Relaxed structures: amorphous Fe73B22C5

A learned potential made each cell by melting and quenching, and DFT then relaxed it at 0 K.

A cell of the glass, with its volume free (22 B, 5 C and 73 Fe atoms), relaxed in r2SCAN:
100
Lattice="10.0268 0 0 0 10.0268 0 0 0 10.0268" pbc="T T T"
Fe 0.486 2.249 0.13
B 1.985 5.612 0.146
Fe 7.993 2.894 0.241
B 6.321 4.306 0.243
Fe 3.733 7.243 0.281
Fe 9.227 0.174 0.613
Fe 1.417 7.549 0.657
Fe 3.044 1.223 0.751
Fe 6.339 6.649 0.836
Fe 0.135 4.682 1.037
B 5.067 1.11 1.236
Fe 9.154 7.298 1.206
Fe 2.44 3.552 1.324
B 2.656 9.125 1.283
Fe 4.776 9.163 1.317
Fe 7.192 8.896 1.446
B 7.509 0.931 1.635
Fe 6.305 2.633 1.796
Fe 4.989 4.662 1.838
Fe 7.626 4.82 1.953
Fe 2.791 5.771 2.042
Fe 0.973 1.131 2.23
B 4.737 6.767 2.162
Fe 8.695 2.402 2.399
C 9.245 5.726 2.438
B 0.605 3.089 2.467
Fe 0.896 8.79 2.626
Fe 4.17 2.37 2.792
Fe 3.02 0.313 2.985
B 6.182 5.962 3.022
Fe 3.196 7.906 2.982
C 3.553 4.15 3.071
Fe 0.799 6.471 3.195
Fe 8.69 9.907 3.179
Fe 5.965 8.047 3.29
Fe 6.292 0.787 3.453
Fe 8.137 6.926 3.484
Fe 1.75 4.204 3.811
Fe 9.286 4.271 3.792
Fe 6.428 3.893 3.892
B 4.557 9.432 3.92
Fe 4.256 5.701 4.048
B 1.086 0.175 4.122
Fe 9.844 1.878 4.424
B 4.337 1.148 4.527
B 7.799 2.391 4.511
Fe 2.236 1.902 4.648
Fe 0.068 8.356 4.908
Fe 4.132 3.399 5.033
Fe 7.49 8.717 5.062
B 7.61 0.771 5.235
Fe 6.544 5.997 5.201
Fe 4.699 7.75 5.216
Fe 2.816 9.396 5.269
Fe 2.343 6.963 5.368
Fe 0.106 5.89 5.486
B 8.355 6.968 5.661
Fe 5.505 9.871 5.801
Fe 6.116 2.156 5.862
Fe 7.998 4.044 5.923
B 8.931 9.949 5.959
Fe 0.884 0.405 6.237
Fe 0.605 3.348 6.19
B 5.834 4.203 6.242
Fe 2.411 4.766 6.197
C 2.611 2.845 6.389
Fe 3.716 1.215 6.575
Fe 8.763 1.902 6.67
Fe 4.471 5.806 6.656
Fe 6.526 7.592 7.02
Fe 9.084 8.212 7.119
B 0.612 5.161 7.315
Fe 8.461 5.795 7.388
Fe 1.378 8.227 7.377
Fe 3.864 8.291 7.431
Fe 7.245 0.123 7.465
Fe 4.252 3.325 7.555
B 2.519 9.922 7.582
B 5.494 1.467 7.796
Fe 1.869 1.817 8.062
Fe 6.912 3.034 8.086
Fe 2.485 6.269 8.141
Fe 9.712 0.185 8.255
Fe 5.996 5.247 8.308
Fe 9.389 3.65 8.361
C 4.423 6.666 8.469
C 7.093 6.77 8.738
B 8.472 1.665 8.757
Fe 1.64 4.126 8.816
Fe 4.183 0.299 8.895
Fe 0.208 6.309 8.985
Fe 5.665 8.371 9.174
Fe 8.058 8.287 9.27
B 0.066 8.393 9.268
B 3.045 2.824 9.452
Fe 3.993 4.904 9.641
Fe 1.626 9.779 9.611
Fe 6.628 0.72 9.725
Fe 8.076 5.375 9.706
Fe 5.081 2.664 9.81

A cell of the glass, with its volume free (22 B, 5 C and 73 Fe atoms), relaxed in r2SCAN:
100
Lattice="10.0182 0 0 0 10.0182 0 0 0 10.0182" pbc="T T T"
Fe 9.841 3.561 0.06
Fe 8.939 6.107 0.079
Fe 9.512 9.602 0.148
Fe 2.804 7.532 0.193
Fe 7.09 7.949 0.191
B 0.718 1.417 0.297
B 7.843 4.302 0.438
B 1.552 9.357 0.446
Fe 2.902 0.991 0.544
Fe 5.776 1.127 0.468
B 5.009 4.652 0.878
Fe 8.617 1.626 1.037
Fe 4.958 9.021 1.079
B 7.431 9.889 1.058
Fe 2.705 4.824 1.194
B 0.594 5.224 1.244
Fe 4.859 6.639 1.307
Fe 0.654 7.664 1.446
Fe 4.013 2.842 1.642
B 8.404 7.407 1.722
Fe 6.665 3.143 1.83
Fe 7.062 5.756 1.765
Fe 1.224 2.842 1.927
B 4.497 0.813 2.139
B 9.398 6.118 2.128
Fe 0.792 0.383 2.245
Fe 2.811 9.119 2.22
Fe 8.935 4.093 2.304
Fe 8.751 9.266 2.506
Fe 2.811 6.664 2.7
Fe 6.688 0.755 2.83
Fe 6.632 8.169 2.779
Fe 5.125 4.609 2.997
Fe 2.86 1.436 3.24
Fe 9.06 1.97 3.337
B 7.289 4.53 3.4
Fe 0.845 5.393 3.363
Fe 2.851 4.051 3.764
Fe 4.581 9.527 3.798
Fe 4.952 2.148 3.922
Fe 8.415 6.674 3.9
B 0.967 1.569 4.048
B 0.651 3.326 4.019
Fe 4.829 7.103 4.018
Fe 0.83 7.814 3.976
B 2.967 8.13 4.172
B 7.869 9.086 4.461
Fe 9.816 9.911 4.546
Fe 7.122 2.824 4.673
Fe 9.038 4.463 4.742
C 4.416 5.341 4.689
B 8.026 0.919 4.769
Fe 2.122 9.884 4.879
Fe 6.409 5.181 5.02
Fe 2.691 6.228 5.226
Fe 6.211 0.226 5.333
B 1.179 4.522 5.265
Fe 6.761 7.703 5.532
B 9.023 8.014 5.481
Fe 2.082 2.574 5.562
Fe 4.339 3.711 5.664
Fe 9.702 2.088 5.797
Fe 3.931 0.864 5.949
B 5.616 2.103 6.048
Fe 4.024 8.401 6.049
Fe 0.345 6.367 6.051
B 8.101 3.805 6.364
Fe 8.429 9.759 6.526
Fe 7.905 5.893 6.674
Fe 0.713 8.775 6.666
Fe 4.945 6.088 6.808
Fe 7.552 1.876 6.927
C 2.561 9.471 6.89
Fe 0.139 4.079 7.124
Fe 2.416 4.624 7.083
Fe 6.176 3.795 7.274
B 1.306 2.363 7.449
Fe 6.054 8.975 7.378
C 6.516 7.058 7.573
Fe 2.568 7.226 7.645
Fe 3.392 2.242 7.729
B 4.257 4.177 7.71
Fe 5.543 1.236 8.006
Fe 8.353 7.817 7.984
B 9.58 6.063 8.053
C 9.506 9.543 8.193
Fe 1.457 0.38 8.423
Fe 9.516 1.703 8.449
Fe 8.357 4.401 8.443
Fe 3.737 9.684 8.54
Fe 4.936 7.599 8.914
Fe 7.582 0.128 8.952
Fe 0.589 7.854 8.974
Fe 1.23 5.518 9.196
Fe 3.78 5.457 9.182
Fe 6.403 5.634 9.239
C 5.626 9.55 9.228
Fe 7.202 2.657 9.346
Fe 2 3.064 9.416
Fe 4.835 3.219 9.469

A cell of the glass, with its volume free (22 B, 5 C and 73 Fe atoms), relaxed in r2SCAN:
100
Lattice="10.0155 0 0 0 10.0155 0 0 0 10.0155" pbc="T T T"
Fe 1.198 0.727 0.035
Fe 5.268 9.647 0.028
B 9.051 0.936 0.11
Fe 0.907 4.934 0.205
Fe 0.808 8.009 0.648
B 4.568 7.349 0.705
Fe 7.535 9.686 0.821
Fe 2.618 6.384 0.884
C 7.221 3.409 1.031
Fe 5.314 3.434 1.061
Fe 3.406 1.1 1.332
Fe 8.836 4.511 1.28
Fe 6.644 6.197 1.281
B 9.912 6.341 1.55
C 1.875 9.579 1.482
Fe 0.877 2.577 1.707
Fe 8.35 2.035 1.836
Fe 9.848 9.984 1.814
Fe 5.979 1.298 1.913
Fe 2.989 4.08 1.984
Fe 8.434 7.815 2.064
Fe 5.725 8.426 2.106
Fe 3.208 8.262 2.345
Fe 4.637 5.899 2.615
Fe 0.904 5.055 2.747
Fe 6.923 4.135 2.907
B 2.856 2.177 2.985
B 2.59 6.235 2.968
B 9.358 3.532 3.087
Fe 0.76 7.568 3.089
Fe 1.865 0.323 3.349
Fe 4.739 3.054 3.389
Fe 8.782 5.71 3.393
Fe 7.343 9.773 3.38
B 9.508 9.402 3.632
Fe 4.581 0.617 3.782
Fe 9.505 1.521 3.893
Fe 6.634 6.834 3.941
Fe 1.321 3.125 3.976
C 3.443 9.123 4.057
B 5.478 4.83 4.231
Fe 7.001 2.16 4.371
Fe 3.116 4.8 4.455
Fe 2.775 7.416 4.642
Fe 8.737 7.876 4.621
Fe 3.089 2.122 5.056
Fe 9.444 4.022 5.183
Fe 5.085 8.599 5.192
B 7.064 8.759 5.228
Fe 0.71 9.094 5.233
B 6.335 0.339 5.321
B 8.52 6.028 5.381
Fe 0.625 6.254 5.541
Fe 8.489 0.169 5.596
Fe 7.115 4.581 5.599
Fe 4.833 6.212 5.561
B 1.551 4.155 5.784
Fe 2.872 9.659 5.799
Fe 0.792 1.558 5.927
B 8.742 2.146 5.884
Fe 4.954 3.725 6.023
Fe 7.093 7.175 6.438
Fe 4.728 1.17 6.455
B 1.787 7.779 6.539
B 3.58 7.724 6.585
Fe 2.747 5.716 6.733
C 2.6 1.239 6.906
Fe 6.868 1.927 6.861
Fe 9.522 8.222 7.049
Fe 2.92 3.195 7.09
B 5.262 7.567 7.183
C 6.693 3.807 7.437
Fe 8.826 5.851 7.406
Fe 6.815 9.419 7.46
Fe 8.639 3.389 7.551
Fe 0.822 4.479 7.748
Fe 5.78 5.519 7.663
Fe 4.357 9.235 7.839
Fe 9.071 0.944 7.869
Fe 1.535 9.512 7.902
Fe 1.184 2.056 8.157
B 3.887 4.679 8.151
B 7.977 7.669 8.221
B 5.521 0.992 8.402
Fe 5.165 3.097 8.44
Fe 1.208 7.022 8.464
Fe 3.794 7.041 8.634
Fe 3.409 1.14 8.743
B 2.496 5.357 8.946
B 9.191 4.741 9.11
Fe 6.216 7.463 9.197
Fe 9.18 8.995 9.284
Fe 7.163 4.425 9.387
Fe 7.094 1.767 9.596
Fe 9.632 2.816 9.642
Fe 2.807 3.333 9.688
Fe 8.747 6.636 9.834
B 4.937 1.726 10.01
Fe 4.639 5.304 9.99
Fe 2.973 8.847 9.994

A cell of the glass, with its volume free (22 B, 5 C and 73 Fe atoms), relaxed in r2SCAN:
100
Lattice="10.0248 0 0 0 10.0248 0 0 0 10.0248" pbc="T T T"
Fe 9.596 4.013 0.137
Fe 2.099 2.883 0.377
Fe 4.639 7.177 0.52
B 8.169 9.9 0.508
Fe 9.533 1.616 0.711
B 1.457 4.772 0.693
C 6.18 2.883 0.894
Fe 7.456 5.874 0.961
Fe 6.383 8.818 1.15
C 0.117 7.666 1.208
C 3.572 1.508 1.337
Fe 2.2 7.962 1.271
Fe 5.265 4.546 1.502
Fe 9.844 9.529 1.69
Fe 3.99 9.415 1.846
Fe 2.983 5.569 1.911
Fe 1.634 1.063 1.992
Fe 5.417 1.489 1.995
Fe 7.779 3.076 1.955
Fe 0.576 5.959 2.124
Fe 7.682 0.515 2.418
Fe 0.302 3.409 2.389
Fe 8.382 7.464 2.417
B 4.011 7.33 2.547
Fe 3.028 2.872 2.63
Fe 5.989 6.512 2.849
B 0.546 7.954 2.793
B 9.718 1.209 2.903
C 5.745 9.796 2.887
B 6.816 8.65 3.217
B 3.91 4.386 3.338
Fe 8.081 5.061 3.437
C 0.028 4.952 3.564
Fe 5.738 3.413 3.661
Fe 2.418 7.611 3.783
Fe 3.694 0.903 3.917
Fe 1.26 9.734 3.857
Fe 8.963 9.077 4
Fe 8.353 2.15 4.157
Fe 1.912 4.786 4.191
Fe 4.761 8.515 4.243
Fe 1.085 2.177 4.252
Fe 4.243 5.966 4.384
Fe 0.063 6.708 4.443
B 6.385 5.422 4.659
Fe 6.537 0.133 4.758
Fe 7.227 7.506 4.886
Fe 3.498 3.119 5.133
Fe 9.641 4.05 5.134
B 2.914 9.27 5.112
B 2.145 6.452 5.393
B 5.176 4.369 5.572
Fe 7.246 3.76 5.745
Fe 5.518 2.103 5.859
B 9.074 7.705 5.941
Fe 1.125 8.396 5.932
Fe 1.892 0.919 6.038
B 7.526 1.472 5.961
Fe 8.287 5.823 6.199
B 5.764 8.42 6.205
Fe 8.799 9.72 6.198
Fe 3.659 7.625 6.276
Fe 4.367 0.091 6.408
Fe 9.465 1.907 6.549
Fe 1.435 3.359 6.46
Fe 5.799 6.159 6.549
Fe 3.213 5.089 6.635
Fe 0.7 5.874 6.775
B 0.514 0.003 7.4
Fe 6.559 0.132 7.358
Fe 7.468 7.905 7.526
Fe 5.143 3.872 7.626
Fe 7.218 2.446 7.715
Fe 9.209 3.976 7.678
B 7.149 4.664 7.654
Fe 3.231 2.303 7.829
Fe 2.537 9.5 7.82
Fe 9.933 7.982 7.868
B 5.269 1.712 7.955
B 4.252 6.193 8.016
Fe 5.076 8.121 8.252
Fe 2.454 7.113 8.408
Fe 0.871 1.811 8.546
Fe 8.775 0.248 8.555
Fe 1.455 4.452 8.563
Fe 8.502 5.991 8.747
B 8.801 2.359 8.944
Fe 5.945 5.754 9.003
B 6.985 9.234 9.219
Fe 4.915 0.165 9.325
B 6.745 7.465 9.547
Fe 7.201 3.854 9.603
Fe 3.544 4.892 9.552
B 3.33 8.684 9.636
Fe 0.883 9.278 9.646
Fe 0.642 6.447 9.779
Fe 2.733 0.617 9.923
Fe 6.953 1.365 9.93
Fe 4.56 2.622 9.888
Fe 8.651 8.046 10.001
